Relaxed structures from a DFT study of B on Si's site next to a vacancy of O in HfSiO4 (I41/amd)

They can include metastable forms and reference structures, such as a clean host or a free molecule. Learned potentials proposed many of the starting structures, and made any amorphous part.

A periodic cell (BHf30O119Si29, net moment 1 μB), relaxed in HSEsol:
179
Lattice="9.8199 3.2733 8.8908 3.2733 -9.8199 -8.8908 -3.2733 9.8199 -8.8908" pbc="T T T"
O 0.003 1.202 -15.89
O 1.203 -3.268 -14.41
O 1.205 -0.006 -13.745
Hf 3.266 -0.003 -13.338
Si 0.016 3.272 -13.338
O 3.275 -2.069 -12.927
O 3.265 2.059 -12.921
O 0.006 2.066 -12.261
O 0.008 4.479 -12.264
Si 3.273 -3.275 -11.853
Si 3.282 3.272 -11.857
O 4.48 0.011 -11.455
O 2.063 -0.007 -11.444
O -2.07 6.533 -11.444
O 2.064 -3.273 -10.78
O 4.481 -3.272 -10.781
O 2.073 3.274 -10.781
O 4.489 3.294 -10.791
Si 3.282 -6.548 -10.367
Si 3.275 0.001 -10.376
Hf 0.003 3.273 -10.37
Hf 6.545 3.283 -10.413
O 6.542 -1.193 -9.98
O -0.011 1.206 -9.953
O 6.543 1.214 -10.021
O 0 5.338 -9.963
O 3.286 -7.754 -9.295
O 3.283 -5.339 -9.296
O 3.275 -1.206 -9.302
O 3.271 1.21 -9.305
O 3.265 5.337 -9.298
Hf 3.276 -3.273 -8.89
Si 6.54 0.018 -8.916
Hf 3.276 3.273 -8.891
Hf 9.814 3.272 -8.891
Si -0.003 6.544 -8.89
O 1.208 -3.271 -8.482
O 5.343 -3.272 -8.479
O 1.205 3.268 -8.476
O 5.337 3.281 -8.488
O 7.753 3.28 -8.488
O 5.353 -6.547 -7.808
O 1.198 -0.003 -7.809
O 5.335 0.021 -7.836
O 7.746 0.019 -7.836
O -1.212 6.541 -7.817
O 1.203 6.541 -7.815
Hf 3.29 -6.55 -7.406
Si 6.552 -3.277 -7.407
Hf 3.26 0.001 -7.41
Si -0.004 3.264 -7.403
Si 6.545 3.275 -7.418
Hf 3.273 6.538 -7.411
O 3.275 -4.481 -7
O 3.273 -2.067 -7.001
O 3.271 2.065 -6.999
O 9.816 2.061 -7.002
O 3.271 4.477 -6.998
O 6.567 -4.485 -6.333
O 6.553 -2.067 -6.337
O -0.018 2.056 -6.33
O 6.542 2.069 -6.341
O -0.008 4.471 -6.328
O 6.547 4.477 -6.336
O -0.001 8.609 -6.336
Hf 6.589 -6.557 -5.902
Si 3.275 -3.274 -5.928
Hf 6.536 0.004 -5.938
Si 3.271 3.271 -5.925
Si 9.818 3.268 -5.928
Hf -0.001 6.542 -5.926
Hf 6.554 6.539 -5.93
O 4.501 -6.552 -5.516
O 2.046 -0.003 -5.517
O 4.468 -0.001 -5.524
O 8.606 0.005 -5.525
O 2.067 6.546 -5.516
O 4.484 6.548 -5.52
O 8.626 6.545 -5.521
O 2.068 -3.276 -4.854
O 4.483 -3.274 -4.856
O 2.064 3.273 -4.852
O 4.478 3.276 -4.851
O 8.612 3.271 -4.854
O 2.068 9.831 -4.861
O 8.619 -3.314 -4.826
Si 9.813 0.012 -4.451
Hf 6.549 -3.276 -4.444
Si 3.258 0.001 -4.448
Hf -0.001 3.268 -4.44
Hf 6.546 3.272 -4.446
Si 3.277 6.561 -4.444
O 6.557 -5.345 -4.043
O 6.546 -1.209 -4.041
O -0.012 1.2 -4.041
O 6.541 1.205 -4.043
O -0.006 5.336 -4.034
O 6.552 5.339 -4.038
O 6.55 7.75 -4.039
O 3.267 -1.207 -3.373
O 9.815 -1.195 -3.376
O 3.266 1.209 -3.372
O 9.814 1.214 -3.371
O 3.275 5.354 -3.367
O 3.276 7.779 -3.38
Hf 3.272 -3.275 -2.964
Si 6.543 -0.001 -2.968
Hf 3.278 3.279 -2.959
Hf 9.815 3.277 -2.959
Si 6.551 6.545 -2.963
Hf 3.271 9.864 -2.997
Hf 9.821 -3.238 -2.938
O 5.339 -3.278 -2.558
O 1.211 3.271 -2.553
O 5.342 3.275 -2.553
O 7.752 3.273 -2.553
O 5.335 9.824 -2.563
O 7.753 -3.277 -2.547
O 11.89 -3.277 -2.544
O 1.198 0 -1.891
O 5.336 -0.002 -1.894
O 7.751 -0.002 -1.895
O 5.342 6.548 -1.891
O 7.757 6.546 -1.889
Si 6.541 -3.277 -1.48
Hf 3.268 0.002 -1.482
Hf 9.817 0.009 -1.479
Si 6.547 3.273 -1.475
Hf 3.277 6.56 -1.483
Si 6.54 9.814 -1.483
O 9.823 -4.479 -1.122
O 3.271 -2.068 -1.073
O 9.823 -2.065 -1.067
O 3.287 2.07 -1.064
O 9.805 2.069 -1.062
O 3.285 4.485 -1.064
O 6.542 -2.07 -0.409
O 6.546 2.064 -0.407
O 6.547 4.48 -0.403
O 6.538 8.609 -0.404
O 6.541 11.025 -0.414
Si 9.826 -3.288 -0.009
Hf 6.543 -0.002 -0.007
Si 3.285 3.278 0.012
Si 9.809 3.275 0.015
Hf 6.548 6.538 0.008
O 2.064 -0.001 0.408
O 4.477 -0.006 0.407
O 8.613 -0.006 0.406
O 8.611 6.545 0.413
O 4.483 6.551 0.408
O 8.617 -3.296 1.061
O 11.033 -3.293 1.062
O 4.489 3.275 1.099
O 8.606 3.272 1.101
Si 3.271 -0.003 1.481
Si 9.819 -0.004 1.481
Hf 6.547 3.262 1.515
Hf 6.54 9.81 1.481
O 6.548 -1.224 1.89
O 6.545 1.182 1.87
O 6.547 5.321 1.902
O 6.545 7.736 1.916
O 9.82 -1.215 2.55
O 3.275 1.202 2.558
O 9.817 1.2 2.559
Si 6.546 -0.014 2.952
Hf 9.778 3.26 2.992
Si 6.547 6.516 2.984
O 5.418 3.166 3.436
O 7.675 3.165 3.436
O 7.751 0.012 4.029
O 7.748 6.505 4.067
B 6.547 2.89 4.197
Hf 9.824 -0.006 4.444
O 9.826 2.056 4.862
O 6.546 2.219 5.405
Si 9.809 3.27 5.926
O 8.602 3.293 6.992
